Relaxed structures: Fm-3m RbI(100) on Pbcn AlTaO4(010)

4 cells of RbI(100) on 5 of AlTaO4(010), with [01-1] along [201]; the film is strained by +2.6% and −3.5% in the plane and +0.3% along its normal. The learned potential PET-MAD placed the film on the substrate, for up to three pairs of terminations. DFT then relaxed up to 6 Å on each side of the interface, with the rest of the substrate held and the rest of the film rigid, and the same atoms of each slab alone.

The interface (40 Al, 20 I, 160 O, 20 Rb and 40 Ta atoms), relaxed in r2SCAN+rVV10:
280
Lattice="-8.925 4.7488 0 -4.4625 -9.4976 0 0 0 53.76" pbc="T T F"
O -5.641 -6.995 7.457
O -12.207 -4.875 7.456
O -7.744 -4.875 7.456
O -3.282 -4.875 7.456
O -10.104 -2.246 7.457
O -5.641 -2.246 7.457
O -1.179 -2.246 7.457
O -7.744 -0.127 7.456
O -3.282 -0.127 7.456
O -5.641 2.503 7.457
Al -4.462 -8.31 7.818
Al -8.925 -3.561 7.818
Al -4.462 -3.561 7.818
Al -8.925 1.188 7.818
Al -4.462 1.188 7.818
Ta -6.694 -5.935 8.639
Ta -11.156 -1.187 8.639
Ta -6.694 -1.187 8.639
Ta -2.231 -1.187 8.639
Ta -6.694 3.562 8.639
O -7.96 -7.412 8.998
O -3.498 -7.412 8.998
O -9.89 -4.458 8.999
O -5.427 -4.458 8.999
O -7.96 -2.663 8.998
O -3.498 -2.664 8.998
O -9.89 0.291 8.999
O -5.427 0.291 8.999
O -0.965 0.291 8.999
O -7.96 2.085 8.998
O -5.701 -6.776 10.376
O -12.149 -5.094 10.377
O -7.687 -5.094 10.377
O -3.224 -5.094 10.377
O -10.164 -2.028 10.376
O -5.701 -2.028 10.376
O -1.238 -2.028 10.376
O -7.687 -0.345 10.377
O -3.224 -0.345 10.377
O -5.701 2.721 10.376
Ta -4.463 -8.31 10.678
Ta -8.926 -3.562 10.678
Ta -4.463 -3.562 10.678
Ta -8.926 1.187 10.678
Ta -4.463 1.187 10.678
Al -6.694 -5.936 11.744
Al -11.157 -1.188 11.744
Al -6.694 -1.188 11.744
Al -2.232 -1.188 11.744
Al -6.694 3.561 11.744
O -7.735 -7.48 11.883
O -10.113 -4.394 11.884
O -5.65 -4.394 11.884
O -12.198 -2.731 11.883
O -7.735 -2.731 11.883
O -3.273 -2.731 11.883
O -10.113 0.355 11.884
O -5.65 0.355 11.884
O -1.188 0.355 11.884
O -7.735 2.017 11.883
O -5.655 -6.76 13.162
O -12.195 -5.112 13.162
O -7.732 -5.112 13.162
O -3.27 -5.112 13.162
Al -11.156 -3.562 13.249
Al -6.694 -3.562 13.249
Al -2.231 -3.562 13.249
O -10.118 -2.011 13.162
O -5.655 -2.011 13.162
O -1.193 -2.011 13.162
O -7.732 -0.363 13.162
O -3.27 -0.363 13.162
Al -6.694 1.187 13.249
Al -2.231 1.187 13.249
O -5.655 2.737 13.162
Ta -8.925 -5.936 14.413
Ta -4.463 -5.936 14.413
Ta -8.925 -1.187 14.413
Ta -4.463 -1.187 14.413
Ta -8.925 3.562 14.413
O -7.704 -7.51 14.627
O -10.146 -4.362 14.627
O -5.683 -4.362 14.627
O -12.167 -2.762 14.627
O -7.704 -2.762 14.627
O -3.242 -2.762 14.627
O -10.146 0.387 14.627
O -5.683 0.387 14.627
O -1.221 0.387 14.627
O -7.704 1.987 14.627
O -5.473 -6.736 16.041
O -12.377 -5.136 16.041
O -7.915 -5.136 16.041
O -3.452 -5.136 16.041
O -9.935 -1.987 16.041
O -5.473 -1.987 16.041
O -1.01 -1.987 16.041
O -7.915 -0.387 16.041
O -3.452 -0.387 16.041
O -5.473 2.762 16.041
Ta -11.156 -3.562 16.255
Ta -6.694 -3.562 16.255
Ta -2.231 -3.562 16.255
Ta -6.694 1.187 16.255
Ta -2.231 1.187 16.255
Al -8.925 -5.936 17.418
Al -4.463 -5.936 17.418
Al -8.925 -1.187 17.418
Al -4.463 -1.187 17.418
Al -8.925 3.562 17.418
O -7.886 -7.486 17.506
O -9.964 -4.386 17.506
O -5.501 -4.386 17.506
O -12.349 -2.737 17.506
O -7.886 -2.737 17.506
O -3.424 -2.737 17.506
O -9.964 0.363 17.506
O -5.501 0.363 17.506
O -1.039 0.363 17.506
O -7.886 2.011 17.506
O -5.501 -6.76 18.791
O -12.349 -5.112 18.791
O -7.886 -5.112 18.791
O -3.424 -5.112 18.791
O -9.964 -2.011 18.791
O -5.501 -2.011 18.791
O -1.039 -2.011 18.791
O -7.886 -0.363 18.791
O -3.424 -0.363 18.791
O -5.501 2.737 18.791
Al -4.463 -8.31 18.879
Al -8.925 -3.562 18.879
Al -4.463 -3.562 18.879
Al -8.925 1.187 18.879
Al -4.463 1.187 18.879
Ta -6.694 -5.936 20.043
Ta -11.156 -1.187 20.043
Ta -6.694 -1.187 20.043
Ta -2.231 -1.187 20.043
Ta -6.694 3.562 20.043
O -7.915 -7.51 20.257
O -9.935 -4.362 20.257
O -5.473 -4.362 20.257
O -12.377 -2.762 20.257
O -7.915 -2.762 20.257
O -3.452 -2.762 20.257
O -9.935 0.387 20.257
O -5.473 0.387 20.257
O -1.01 0.387 20.257
O -7.915 1.987 20.257
O -5.683 -6.736 21.67
O -12.167 -5.136 21.67
O -7.704 -5.136 21.67
O -3.242 -5.136 21.67
O -10.146 -1.987 21.67
O -5.683 -1.987 21.67
O -1.221 -1.987 21.67
O -7.704 -0.387 21.67
O -3.242 -0.387 21.67
O -5.683 2.762 21.67
Ta -4.463 -8.31 21.884
Ta -8.925 -3.562 21.884
Ta -4.463 -3.562 21.884
Ta -8.925 1.187 21.884
Ta -4.463 1.187 21.884
Al -6.694 -5.936 23.048
Al -11.156 -1.187 23.048
Al -6.694 -1.187 23.048
Al -2.231 -1.187 23.048
Al -6.694 3.562 23.048
O -7.732 -7.486 23.135
O -10.118 -4.386 23.135
O -5.655 -4.386 23.135
O -12.195 -2.737 23.135
O -7.732 -2.737 23.135
O -3.27 -2.737 23.135
O -10.118 0.363 23.135
O -5.655 0.363 23.135
O -1.193 0.363 23.135
O -7.732 2.011 23.135
O -5.648 -6.757 24.426
O -12.199 -5.107 24.393
O -7.74 -5.115 24.426
O -3.284 -5.11 24.425
O -10.114 -2.016 24.394
O -5.659 -2.025 24.396
O -1.198 -2.029 24.408
O -7.728 -0.346 24.41
O -3.267 -0.349 24.396
O -5.641 2.736 24.425
Al -6.688 -8.303 24.547
Al -11.156 -3.562 24.528
Al -6.701 -3.569 24.547
Al -2.244 -3.566 24.555
Al -6.682 1.191 24.556
Ta -8.931 -1.186 25.606
Ta -4.463 -1.186 25.592
Ta -8.921 3.562 25.605
Ta -8.923 -5.939 25.663
Ta -4.466 -5.931 25.663
O -7.671 -7.477 25.929
O -10.156 -4.396 25.883
O -5.718 -4.393 25.928
O -12.157 -2.726 25.883
O -7.699 -2.727 25.9
O -3.245 -2.742 25.917
O -10.186 0.339 25.927
O -5.682 0.368 25.919
O -1.228 0.354 25.9
O -7.666 2.036 25.928
O -5.456 -2.054 27.246
O -3.47 -0.317 27.246
O -5.415 -6.828 27.348
O -12.461 -5.05 27.257
O -7.975 -5.042 27.347
O -9.852 -2.07 27.26
O -7.944 -0.259 27.273
O -9.908 2.635 27.27
O -3.533 -5.06 27.352
O -5.394 2.686 27.351
Ta -11.159 -3.558 27.587
Ta -6.716 -3.547 27.631
Ta -2.213 1.176 27.633
Ta -2.255 -3.595 27.653
Ta -6.672 1.222 27.656
Al -8.891 -1.166 28.443
Al -4.463 -1.186 28.407
Al -8.96 3.544 28.437
Al -4.49 -5.964 28.624
Al -8.903 -5.904 28.622
O -7.742 -7.322 28.827
O -10.183 -4.62 28.767
O -5.649 -4.544 28.825
O -12.133 -2.499 28.773
O -3.341 -2.529 28.801
O -5.585 0.156 28.806
O -7.733 -2.474 28.855
O -10.114 0.094 28.864
O -1.191 0.102 28.853
O -7.739 2.285 28.862
I -4.772 -6.685 31.432
I -8.668 -5.166 31.443
Rb -5.63 -3.256 31.444
Rb -3.381 0.923 31.457
Rb -10.299 -1.059 31.683
Rb -7.627 3.52 31.685
I -2.058 -2.308 31.904
I -6.95 -0.006 31.893
Rb -4.575 -7.035 35.245
Rb -8.903 -4.762 35.247
I -5.609 -3.498 35.242
I -3.407 1.198 35.247
I -10.12 -1.239 35.308
I -7.822 3.69 35.306
Rb -2.243 -2.345 35.382
Rb -6.774 0.045 35.376
I -4.51 -7.084 38.952
I -8.972 -4.71 38.952
Rb -5.625 -3.523 38.952
I -2.278 -2.335 38.952
Rb -10.088 -1.148 38.952
I -6.741 0.039 38.952
Rb -3.394 1.226 38.952
Rb -7.857 3.601 38.952
Rb -4.499 -7.075 42.623
Rb -8.962 -4.701 42.623
I -5.628 -3.521 42.617
Rb -2.268 -2.326 42.623
I -10.09 -1.146 42.617
Rb -6.731 0.048 42.623
I -3.396 1.228 42.617
I -7.859 3.603 42.617
I -4.51 -7.081 46.293
I -8.973 -4.707 46.293
Rb -5.624 -3.52 46.269
I -2.279 -2.333 46.293
Rb -10.087 -1.145 46.269
I -6.741 0.042 46.293
Rb -3.393 1.229 46.269
Rb -7.856 3.604 46.269

The strained slab of Fm-3m RbI(100) alone (20 I and 20 Rb atoms), relaxed in r2SCAN+rVV10:
40
Lattice="-8.925 4.7488 0 -4.4625 -9.4976 0 0 0 28" pbc="T T F"
I -4.508 -7.033 6.673
I -8.959 -4.696 6.656
Rb -5.622 -3.481 6.711
I -2.272 -2.314 6.663
Rb -10.078 -1.134 6.71
I -6.746 0.089 6.666
Rb -3.383 1.24 6.696
Rb -7.863 3.65 6.717
Rb -4.501 -7.07 10.34
Rb -8.958 -4.708 10.329
I -5.621 -3.505 10.348
Rb -2.269 -2.331 10.334
I -10.08 -1.141 10.348
Rb -6.734 0.051 10.335
I -3.386 1.236 10.34
I -7.854 3.623 10.347
I -4.513 -7.08 14.002
I -8.976 -4.705 14.002
Rb -5.629 -3.518 14.002
I -2.282 -2.331 14.002
Rb -10.091 -1.144 14.002
I -6.745 0.043 14.002
Rb -3.398 1.231 14.002
Rb -7.86 3.605 14.002
Rb -4.503 -7.071 17.674
Rb -8.966 -4.696 17.674
I -5.631 -3.516 17.668
Rb -2.272 -2.322 17.674
I -10.094 -1.142 17.668
Rb -6.734 0.052 17.674
I -3.4 1.233 17.668
I -7.863 3.607 17.668
I -4.514 -7.077 21.344
I -8.976 -4.703 21.344
Rb -5.628 -3.515 21.32
I -2.282 -2.328 21.344
Rb -10.09 -1.141 21.32
I -6.745 0.046 21.344
Rb -3.397 1.234 21.32
Rb -7.859 3.608 21.32
